Relaxed crystal structures

BeWN2 (Pnnm), relaxed in r2SCAN:
{"group": "Pnnm", "cell": {"a": 10.033, "b": 5.039, "c": 2.818}, "sites": [["Be", "4g", 0.0374, 0.789, 0], ["W", "4g", 0.2451, 0.4867, 0], ["N", "4g", 0.1227, 0.1397, 0], ["N", "4g", 0.3824, 0.172, 0]]}
